Relaxed structures: F-43m AlSb(100) on Pm-3m SrTiO3(100)

4 cells of AlSb(100) on 5 of SrTiO3(100), with [01-1] along [012]; the film is strained by +0.1% and +0.1% in the plane and +0.0% along its normal. The learned potential PET-MAD placed the film on the substrate, for up to three pairs of terminations. DFT then relaxed up to 6 Å on each side of the interface, with the rest of the substrate held and the rest of the film rigid, and the same atoms of each slab alone.

The interface (32 Al, 75 O, 32 Sb, 25 Sr and 25 Ti atoms), relaxed in r2SCAN+rVV10:
189
Lattice="3.902 7.804 0 -7.804 3.902 0 0 0 56" pbc="T T F"
O -1.954 1.948 6.993
O -5.856 5.85 6.993
O -1.954 5.85 6.993
O 1.948 5.85 6.993
O -1.954 9.752 6.993
Sr -7.8 3.904 7.202
Sr -3.898 3.904 7.202
Sr 0.004 3.904 7.202
Sr -3.898 7.806 7.202
Sr 0.004 7.806 7.202
O -0.001 1.949 8.939
Ti -1.95 1.952 8.894
O -5.854 3.9 8.938
O -1.952 3.9 8.938
O 1.95 3.9 8.938
Ti -5.852 5.854 8.894
O -3.903 5.851 8.939
Ti -1.95 5.854 8.894
O -0.001 5.851 8.939
Ti 1.952 5.854 8.894
O -1.952 7.802 8.938
O 1.95 7.802 8.938
O -3.903 9.753 8.939
Ti -1.95 9.756 8.894
O -0.001 9.753 8.939
O -1.952 1.949 10.905
Sr -7.802 3.903 10.947
Sr -3.9 3.903 10.947
Sr 0.002 3.903 10.947
O -5.854 5.851 10.905
O -1.952 5.851 10.905
O 1.95 5.851 10.905
Sr -3.9 7.805 10.947
Sr 0.002 7.805 10.947
O -1.952 9.753 10.905
O -3.902 1.951 12.84
Ti -1.951 1.951 12.84
O 0 1.951 12.84
O -5.853 3.902 12.84
O -1.951 3.902 12.84
O 1.951 3.902 12.84
Ti -5.853 5.853 12.84
O -3.902 5.853 12.84
Ti -1.951 5.853 12.84
O 0 5.853 12.84
Ti 1.951 5.853 12.84
O -1.951 7.804 12.84
O 1.951 7.804 12.84
O -3.902 9.755 12.84
Ti -1.951 9.755 12.84
Sr 0 0 14.791
O -1.951 1.951 14.791
Sr -3.902 3.902 14.791
Sr 0 3.902 14.791
O -5.853 5.853 14.791
O -1.951 5.853 14.791
O 1.951 5.853 14.791
Sr -3.902 7.804 14.791
Sr 0 7.804 14.791
O -1.951 9.755 14.791
O -3.902 1.951 16.742
Ti -1.951 1.951 16.742
O 0 1.951 16.742
O -5.853 3.902 16.742
O -1.951 3.902 16.742
O 1.951 3.902 16.742
Ti -5.853 5.853 16.742
O -3.902 5.853 16.742
Ti -1.951 5.853 16.742
O 0 5.853 16.742
Ti 1.951 5.853 16.742
O -1.951 7.804 16.742
O 1.951 7.804 16.742
O -3.902 9.755 16.742
Ti -1.951 9.755 16.742
Sr 0 0 18.693
O -1.951 1.951 18.693
Sr -3.902 3.902 18.693
Sr 0 3.902 18.693
O -5.853 5.853 18.693
O -1.951 5.853 18.693
O 1.951 5.853 18.693
Sr -3.902 7.804 18.693
Sr 0 7.804 18.693
O -1.951 9.755 18.693
Ti -1.955 1.947 20.628
O -1.931 3.9 20.588
O 1.934 3.915 20.579
Ti -1.973 5.837 20.613
Ti 1.948 5.828 20.627
Ti -5.847 5.852 20.622
O -3.901 5.857 20.605
Ti -1.953 9.747 20.599
O -3.883 9.762 20.627
O -0.008 9.752 20.624
O -0.007 1.933 20.694
O -5.845 3.915 20.686
O 0.009 5.872 20.703
O -1.949 7.798 20.683
O 1.954 7.808 20.702
Sr -0.026 3.868 22.524
Sr 0.002 7.804 22.527
O -2.063 2.085 22.642
Sr -3.889 3.887 22.582
O -2.042 5.709 22.597
O 2.086 5.759 22.628
O -5.785 6.046 22.585
Sr -3.924 7.807 22.596
O -1.928 9.772 22.618
Sr -3.896 11.64 22.574
O -5.865 3.943 24.249
O 0.047 2.03 24.305
O -0.059 5.743 24.26
O -1.836 7.819 24.266
O 1.956 7.794 24.398
Ti -1.752 1.799 24.531
Ti -5.829 5.734 24.452
O -3.911 5.933 24.474
Ti -2.056 5.901 24.465
Ti 1.68 5.877 24.516
Ti -1.91 9.68 24.464
O -3.921 2.095 24.886
O -2.171 3.989 24.874
O -5.638 7.87 24.857
O -3.755 9.653 24.89
Al -3.33 3.323 26.12
Al -4.432 8.461 26.116
Sb -1.25 2.058 27.366
Sb -5.351 4.334 27.406
Sb 1.294 5.874 27.368
Sb -2.442 7.428 27.419
Al 0.018 3.968 28.747
Al -1.949 9.79 28.766
Al 1.962 7.866 28.949
Al -3.903 5.888 29.027
Sb -1.888 4.887 30.45
Sb -0.03 8.854 30.431
Sb -3.859 10.754 30.429
Sb -5.903 6.913 30.451
Al -2.919 2.974 31.974
Al -6.821 4.925 31.974
Al -0.968 6.876 31.974
Al -4.87 8.827 31.974
Sb -0.968 1.998 33.515
Sb -4.87 3.949 33.515
Sb 0.983 5.901 33.515
Sb -2.919 7.851 33.515
Al 0.007 3.949 35.056
Al -3.895 5.9 35.056
Al 1.958 7.851 35.056
Al -1.944 9.802 35.056
Sb -1.944 4.925 36.597
Sb -5.846 6.876 36.597
Sb 0.007 8.827 36.597
Sb -3.895 10.778 36.597
Al -2.919 2.974 38.138
Al -6.821 4.925 38.138
Al -0.968 6.876 38.138
Al -4.87 8.827 38.138
Sb -0.968 1.998 39.679
Sb -4.87 3.949 39.679
Sb 0.983 5.901 39.679
Sb -2.919 7.851 39.679
Al 0.007 3.949 41.22
Al -3.895 5.9 41.22
Al 1.958 7.851 41.22
Al -1.944 9.802 41.22
Sb -1.944 4.925 42.761
Sb -5.846 6.876 42.761
Sb 0.007 8.827 42.761
Sb -3.895 10.778 42.761
Al -2.919 2.974 44.302
Al -6.821 4.925 44.302
Al -0.968 6.876 44.302
Al -4.87 8.827 44.302
Sb -0.933 1.985 45.843
Sb -4.902 3.968 45.84
Sb 0.951 5.919 45.84
Sb -2.884 7.838 45.843
Al 0.007 3.957 47.433
Al -3.896 5.902 47.432
Al 1.957 7.853 47.432
Al -1.944 9.81 47.433
Al -6.824 4.943 48.304
Al -0.971 6.894 48.304
Sb -2.064 4.691 49.018
Sb -5.719 7.134 49.018
Sb 0.134 9.085 49.018
Sb -4.015 10.544 49.018

The strained slab of F-43m AlSb(100) alone (32 Al and 32 Sb atoms), relaxed in r2SCAN+rVV10:
64
Lattice="3.902 7.804 0 -7.804 3.902 0 0 0 35.84" pbc="T T F"
Sb -0.656 1.852 6.983
Sb -5.17 4.109 6.983
Sb 0.683 6.06 6.982
Sb -2.607 7.705 6.981
Al -2.913 2.979 7.194
Al -4.864 8.832 7.195
Al 0.011 3.958 8.629
Al -3.89 5.908 8.628
Al 1.962 7.859 8.628
Al -1.94 9.81 8.629
Sb -1.944 4.925 10.211
Sb -5.838 6.892 10.21
Sb 0.015 8.843 10.211
Sb -3.895 10.778 10.211
Al -2.917 2.983 11.755
Al -6.819 4.934 11.755
Al -0.966 6.885 11.755
Al -4.868 8.836 11.755
Sb -0.966 2.007 13.296
Sb -4.868 3.958 13.296
Sb 0.985 5.909 13.296
Sb -2.917 7.86 13.296
Al 0.01 3.958 14.837
Al -3.892 5.909 14.837
Al 1.961 7.86 14.837
Al -1.941 9.811 14.837
Sb -1.941 4.934 16.378
Sb -5.843 6.885 16.378
Sb 0.01 8.836 16.378
Sb -3.892 10.787 16.378
Al -2.917 2.983 17.919
Al -6.819 4.934 17.919
Al -0.966 6.885 17.919
Al -4.868 8.836 17.919
Sb -0.966 2.007 19.46
Sb -4.868 3.958 19.46
Sb 0.985 5.909 19.46
Sb -2.917 7.86 19.46
Al 0.01 3.958 21.001
Al -3.892 5.909 21.001
Al 1.961 7.86 21.001
Al -1.941 9.811 21.001
Sb -1.941 4.934 22.542
Sb -5.843 6.885 22.542
Sb 0.01 8.836 22.542
Sb -3.892 10.787 22.542
Al -2.917 2.983 24.083
Al -6.819 4.934 24.083
Al -0.966 6.885 24.083
Al -4.868 8.836 24.083
Sb -0.931 1.994 25.624
Sb -4.899 3.976 25.62
Sb 0.954 5.927 25.62
Sb -2.881 7.847 25.624
Al 0.009 3.965 27.214
Al -3.893 5.91 27.213
Al 1.959 7.861 27.213
Al -1.942 9.818 27.214
Al -6.821 4.952 28.085
Al -0.968 6.903 28.085
Sb -2.061 4.7 28.799
Sb -5.716 7.143 28.799
Sb 0.137 9.094 28.799
Sb -4.012 10.553 28.799

The interface (32 Al, 75 O, 32 Sb, 25 Sr and 25 Ti atoms), relaxed in r2SCAN+rVV10:
189
Lattice="3.902 7.804 0 -7.804 3.902 0 0 0 56" pbc="T T F"
O -3.856 1.98 6.906
O 0.046 1.979 6.906
O -5.815 3.937 6.899
O -1.913 3.937 6.899
O -3.856 5.881 6.906
O 0.046 5.881 6.906
O -5.815 7.839 6.899
O -1.913 7.839 6.899
O 1.989 7.839 6.899
O -3.856 9.783 6.906
Ti -2.012 1.904 6.993
Ti -5.914 5.806 6.993
Ti -2.012 5.806 6.993
Ti 1.89 5.806 6.993
Ti -2.012 9.708 6.993
Sr -3.937 3.886 8.733
Sr -0.035 3.886 8.733
Sr -3.937 7.787 8.733
Sr -0.035 7.787 8.733
Sr 3.867 7.787 8.733
O -1.932 1.957 8.834
O -5.834 5.859 8.834
O -1.932 5.859 8.834
O 1.97 5.859 8.834
O -1.932 9.761 8.834
Ti -1.994 1.948 10.802
O -3.88 1.952 10.784
O 0.022 1.952 10.784
O -5.825 3.902 10.785
O -1.923 3.902 10.785
Ti -5.896 5.85 10.802
Ti -1.994 5.85 10.802
Ti 1.908 5.85 10.802
O -3.88 5.854 10.784
O 0.022 5.854 10.784
O -5.825 7.804 10.785
O -1.923 7.804 10.785
O 1.979 7.804 10.785
O -3.88 9.756 10.784
Ti -1.994 9.752 10.802
Sr 0 0 12.723
O -1.951 1.951 12.723
Sr -3.902 3.902 12.723
Sr 0 3.902 12.723
O -5.853 5.853 12.723
O -1.951 5.853 12.723
O 1.951 5.853 12.723
Sr -3.902 7.804 12.723
Sr 0 7.804 12.723
O -1.951 9.755 12.723
O -3.902 1.951 14.674
Ti -1.951 1.951 14.674
O 0 1.951 14.674
O -5.853 3.902 14.674
O -1.951 3.902 14.674
O 1.951 3.902 14.674
Ti -5.853 5.853 14.674
O -3.902 5.853 14.674
Ti -1.951 5.853 14.674
O 0 5.853 14.674
Ti 1.951 5.853 14.674
O -1.951 7.804 14.674
O 1.951 7.804 14.674
O -3.902 9.755 14.674
Ti -1.951 9.755 14.674
Sr 0 0 16.625
O -1.951 1.951 16.625
Sr -3.902 3.902 16.625
Sr 0 3.902 16.625
O -5.853 5.853 16.625
O -1.951 5.853 16.625
O 1.951 5.853 16.625
Sr -3.902 7.804 16.625
Sr 0 7.804 16.625
O -1.951 9.755 16.625
O -3.902 1.951 18.576
Ti -1.951 1.951 18.576
O 0 1.951 18.576
O -5.853 3.902 18.576
O -1.951 3.902 18.576
O 1.951 3.902 18.576
Ti -5.853 5.853 18.576
O -3.902 5.853 18.576
Ti -1.951 5.853 18.576
O 0 5.853 18.576
Ti 1.951 5.853 18.576
O -1.951 7.804 18.576
O 1.951 7.804 18.576
O -3.902 9.755 18.576
Ti -1.951 9.755 18.576
Sr 0.018 3.933 20.506
Sr -3.898 3.968 20.503
O -5.888 5.793 20.488
O -1.951 5.846 20.487
O 1.992 5.912 20.484
Sr -0.003 7.735 20.499
Sr -3.924 7.766 20.504
Sr 3.898 7.803 20.509
O -1.984 1.959 20.587
O -1.913 9.776 20.58
O -5.846 7.806 22.32
O -3.884 5.839 22.378
O -0.012 5.857 22.367
Ti -1.951 9.753 22.448
Ti -1.951 1.948 22.463
Ti 1.938 5.824 22.521
Ti -5.86 5.867 22.526
O -1.946 7.847 22.521
O 1.959 7.825 22.53
O -0.026 1.957 22.558
O -5.865 3.882 22.562
O -1.946 3.867 22.584
Ti -1.955 5.848 22.56
O -3.87 9.751 22.561
O -3.898 1.96 22.664
Sr -3.941 3.982 24.339
O 1.804 5.733 24.324
O -5.703 6.006 24.318
Sr 0.028 7.734 24.292
Sr -3.954 7.767 24.332
Sr 0.035 3.932 24.382
O -1.94 5.905 24.374
Sr 3.886 7.776 24.357
O -1.875 1.839 24.762
O -1.982 9.804 24.764
Al -1.701 2.038 26.518
Al -2.147 9.553 26.5
Sb -6.839 5.638 27.26
Sb -4.673 9.816 27.33
Sb -2.965 4.167 27.482
Sb -0.277 7.984 27.53
Al -5.665 7.703 28.797
Al -7.654 3.868 29.044
Al -1.6 5.961 28.969
Al -3.623 2.207 29.176
Sb 0.317 4.897 30.49
Sb -3.66 6.885 30.458
Sb -1.714 1.04 30.615
Sb -5.676 3.018 30.614
Al -0.731 2.986 32.09
Al -4.633 4.937 32.09
Al 1.22 6.888 32.09
Al -2.682 8.839 32.09
Sb -2.682 3.961 33.631
Sb -6.584 5.912 33.631
Sb -0.731 7.863 33.631
Sb -4.633 9.814 33.631
Al -3.658 2.01 35.172
Al -7.56 3.961 35.172
Al -1.707 5.912 35.172
Al -5.609 7.863 35.172
Sb -1.707 1.035 36.713
Sb -5.609 2.986 36.713
Sb 0.244 4.937 36.713
Sb -3.658 6.888 36.713
Al -0.731 2.986 38.254
Al -4.633 4.937 38.254
Al 1.22 6.888 38.254
Al -2.682 8.839 38.254
Sb -2.682 3.961 39.795
Sb -6.584 5.912 39.795
Sb -0.731 7.863 39.795
Sb -4.633 9.814 39.795
Al -3.658 2.01 41.336
Al -7.56 3.961 41.336
Al -1.707 5.912 41.336
Al -5.609 7.863 41.336
Sb -1.707 1.035 42.877
Sb -5.609 2.986 42.877
Sb 0.244 4.937 42.877
Sb -3.658 6.888 42.877
Al -0.731 2.986 44.418
Al -4.633 4.937 44.418
Al 1.22 6.888 44.418
Al -2.682 8.839 44.418
Sb -2.714 3.98 45.956
Sb -6.549 5.899 45.96
Sb -0.696 7.85 45.96
Sb -4.665 9.833 45.956
Al -3.658 2.017 47.55
Al -7.561 3.962 47.549
Al -1.708 5.913 47.549
Al -5.609 7.87 47.55
Al -4.636 4.955 48.421
Al 1.217 6.906 48.421
Sb -1.58 1.293 49.134
Sb 0.124 4.703 49.135
Sb -3.531 7.146 49.134
Sb -1.827 10.556 49.135

The interface (32 Al, 75 O, 32 Sb, 25 Sr and 25 Ti atoms), relaxed in r2SCAN+rVV10:
189
Lattice="3.902 7.804 0 -7.804 3.902 0 0 0 60.48" pbc="T T F"
O -5.815 3.937 7.444
O -1.913 3.937 7.444
O -5.815 7.839 7.444
O -1.913 7.839 7.444
O 1.989 7.839 7.444
Ti -2.012 1.904 7.538
O -3.856 1.98 7.45
O 0.046 1.979 7.45
Ti -5.914 5.806 7.538
Ti -2.012 5.806 7.538
Ti 1.89 5.806 7.538
O -3.856 5.881 7.45
O 0.046 5.881 7.45
Ti -2.012 9.708 7.538
O -3.856 9.783 7.45
Sr -3.937 3.886 9.278
Sr -0.035 3.886 9.278
Sr -3.937 7.787 9.278
Sr -0.035 7.787 9.278
Sr 3.867 7.787 9.278
O -1.932 1.957 9.379
O -5.834 5.859 9.379
O -1.932 5.859 9.379
O 1.97 5.859 9.379
O -1.932 9.761 9.379
Ti -1.994 1.948 11.346
O -3.88 1.952 11.329
O 0.022 1.952 11.329
O -5.825 3.902 11.33
O -1.923 3.902 11.33
Ti -5.896 5.85 11.346
Ti -1.994 5.85 11.346
Ti 1.908 5.85 11.346
O -3.88 5.854 11.329
O 0.022 5.854 11.329
O -5.825 7.804 11.33
O -1.923 7.804 11.33
O 1.979 7.804 11.33
O -3.88 9.756 11.329
Ti -1.994 9.752 11.346
Sr 0 0 13.268
O -1.951 1.951 13.268
Sr -3.902 3.902 13.268
Sr 0 3.902 13.268
O -5.853 5.853 13.268
O -1.951 5.853 13.268
O 1.951 5.853 13.268
Sr -3.902 7.804 13.268
Sr 0 7.804 13.268
O -1.951 9.755 13.268
O -3.902 1.951 15.219
Ti -1.951 1.951 15.219
O 0 1.951 15.219
O -5.853 3.902 15.219
O -1.951 3.902 15.219
O 1.951 3.902 15.219
Ti -5.853 5.853 15.219
O -3.902 5.853 15.219
Ti -1.951 5.853 15.219
O 0 5.853 15.219
Ti 1.951 5.853 15.219
O -1.951 7.804 15.219
O 1.951 7.804 15.219
O -3.902 9.755 15.219
Ti -1.951 9.755 15.219
Sr 0 0 17.17
O -1.951 1.951 17.17
Sr -3.902 3.902 17.17
Sr 0 3.902 17.17
O -5.853 5.853 17.17
O -1.951 5.853 17.17
O 1.951 5.853 17.17
Sr -3.902 7.804 17.17
Sr 0 7.804 17.17
O -1.951 9.755 17.17
O -3.902 1.951 19.121
Ti -1.951 1.951 19.121
O 0 1.951 19.121
O -5.853 3.902 19.121
O -1.951 3.902 19.121
O 1.951 3.902 19.121
Ti -5.853 5.853 19.121
O -3.902 5.853 19.121
Ti -1.951 5.853 19.121
O 0 5.853 19.121
Ti 1.951 5.853 19.121
O -1.951 7.804 19.121
O 1.951 7.804 19.121
O -3.902 9.755 19.121
Ti -1.951 9.755 19.121
Sr -0.03 0.031 21.034
Sr -3.865 3.928 21.036
Sr 0.002 3.9 21.04
O 1.979 5.843 21.048
Sr -3.933 7.764 21.032
Sr 0.03 7.766 21.03
O -1.981 1.953 21.057
O -5.856 5.817 21.057
O -1.957 5.869 21.052
O -1.953 9.76 21.101
O -0.001 1.938 23.021
O -1.951 3.887 23.045
O -3.901 5.829 22.997
O 0.001 5.848 22.981
O -5.839 7.792 22.99
O 1.95 7.787 22.969
Ti -1.949 9.744 22.953
Ti -1.945 1.942 23.093
O -5.864 3.87 23.095
Ti -5.848 5.831 23.081
Ti -1.944 5.841 23.091
Ti 1.963 5.854 23.067
O -1.96 7.83 23.074
O -3.883 9.752 23.082
O -0.036 9.753 23.089
Sr 0.074 3.909 24.788
Sr -3.954 7.755 24.804
Sr 0.036 7.751 24.807
Sr -0.012 0.007 24.861
O -1.972 1.831 24.94
Sr -3.875 3.919 24.862
O -1.952 5.873 24.934
O 1.907 5.856 24.943
O -5.824 5.877 24.952
O -1.999 9.806 25.203
Sb -2.048 9.256 27.212
Sb -1.598 3.558 27.603
Al -3.536 8.277 29.334
Al -2.331 10.634 29.417
Al -1.873 1.951 29.521
Al -0.464 4.854 29.49
Sb 1.892 4.433 30.65
Sb -2.109 6.469 30.747
Sb -0.093 0.487 30.784
Sb -4.041 2.5 30.88
Al 0.922 2.489 32.283
Al -3.009 4.479 32.322
Al 2.791 6.349 32.321
Al -1.066 8.313 32.358
Sb -1.065 3.46 33.868
Sb -4.968 5.411 33.868
Sb 0.885 7.362 33.868
Sb -3.016 9.313 33.868
Al -2.041 1.509 35.409
Al -5.943 3.46 35.409
Al -0.09 5.411 35.409
Al -3.992 7.362 35.409
Sb -0.09 0.534 36.95
Sb -3.992 2.485 36.95
Sb 1.861 4.436 36.95
Sb -2.041 6.387 36.95
Al 0.885 2.485 38.491
Al -3.017 4.436 38.491
Al 2.837 6.387 38.491
Al -1.065 8.338 38.491
Sb -1.065 3.46 40.032
Sb -4.968 5.411 40.032
Sb 0.885 7.362 40.032
Sb -3.016 9.313 40.032
Al -2.041 1.509 41.574
Al -5.943 3.46 41.574
Al -0.09 5.411 41.574
Al -3.992 7.362 41.574
Sb -0.09 0.534 43.114
Sb -3.992 2.485 43.114
Sb 1.861 4.436 43.114
Sb -2.041 6.387 43.114
Al 0.885 2.485 44.656
Al -3.017 4.436 44.656
Al 2.837 6.387 44.656
Al -1.065 8.338 44.656
Sb -1.065 3.46 46.197
Sb -4.968 5.411 46.197
Sb 0.885 7.362 46.197
Sb -3.016 9.313 46.197
Al -2.035 1.528 47.722
Al -5.956 3.442 47.737
Al -0.103 5.393 47.737
Al -3.986 7.381 47.722
Sb -0.092 0.559 49.281
Sb -3.974 2.501 49.281
Sb 1.878 4.452 49.281
Sb -2.043 6.412 49.281
Al -3.573 4.739 50.675
Al -6.352 6.129 50.678
Al 2.28 6.69 50.675
Al -0.499 8.08 50.678
Sb -5.036 5.282 52.683
Sb 0.817 7.233 52.683

The strained slab of F-43m AlSb(100) alone (32 Al and 32 Sb atoms), relaxed in r2SCAN+rVV10:
64
Lattice="3.902 7.804 0 -7.804 3.902 0 0 0 38.4" pbc="T T F"
Sb -1.506 3.388 6.537
Sb -3.195 9.111 6.519
Al -1.981 1.894 8.516
Al -0.595 4.663 8.515
Al -3.913 7.741 8.514
Al -2.532 10.507 8.514
Sb -0.3 0.355 9.927
Sb -4.211 2.291 9.941
Sb 1.644 4.24 9.926
Sb -2.252 6.207 9.941
Al 0.679 2.294 11.501
Al -3.253 4.26 11.494
Al 2.596 6.213 11.489
Al -1.277 8.149 11.505
Sb -1.29 3.275 13.039
Sb -5.192 5.226 13.039
Sb 0.661 7.177 13.039
Sb -3.241 9.128 13.039
Al -2.265 1.325 14.58
Al -6.167 3.276 14.58
Al -0.314 5.226 14.58
Al -4.216 7.177 14.58
Sb -0.314 0.349 16.121
Sb -4.216 2.3 16.121
Sb 1.637 4.251 16.121
Sb -2.265 6.202 16.121
Al 0.661 2.3 17.663
Al -3.241 4.251 17.663
Al 2.612 6.202 17.663
Al -1.29 8.153 17.663
Sb -1.29 3.275 19.204
Sb -5.192 5.226 19.204
Sb 0.661 7.177 19.204
Sb -3.241 9.128 19.204
Al -2.265 1.325 20.744
Al -6.167 3.276 20.744
Al -0.314 5.226 20.744
Al -4.216 7.177 20.744
Sb -0.314 0.349 22.285
Sb -4.216 2.3 22.285
Sb 1.637 4.251 22.285
Sb -2.265 6.202 22.285
Al 0.661 2.3 23.827
Al -3.241 4.251 23.827
Al 2.612 6.202 23.827
Al -1.29 8.153 23.827
Sb -1.29 3.275 25.368
Sb -5.192 5.226 25.368
Sb 0.661 7.177 25.368
Sb -3.241 9.128 25.368
Al -2.26 1.343 26.892
Al -6.18 3.257 26.908
Al -0.327 5.208 26.908
Al -4.211 7.196 26.892
Sb -0.317 0.374 28.452
Sb -4.199 2.317 28.452
Sb 1.654 4.268 28.452
Sb -2.268 6.227 28.452
Al -3.797 4.554 29.846
Al -6.576 5.944 29.849
Al 2.056 6.505 29.846
Al -0.723 7.895 29.849
Sb -5.26 5.097 31.854
Sb 0.593 7.048 31.854
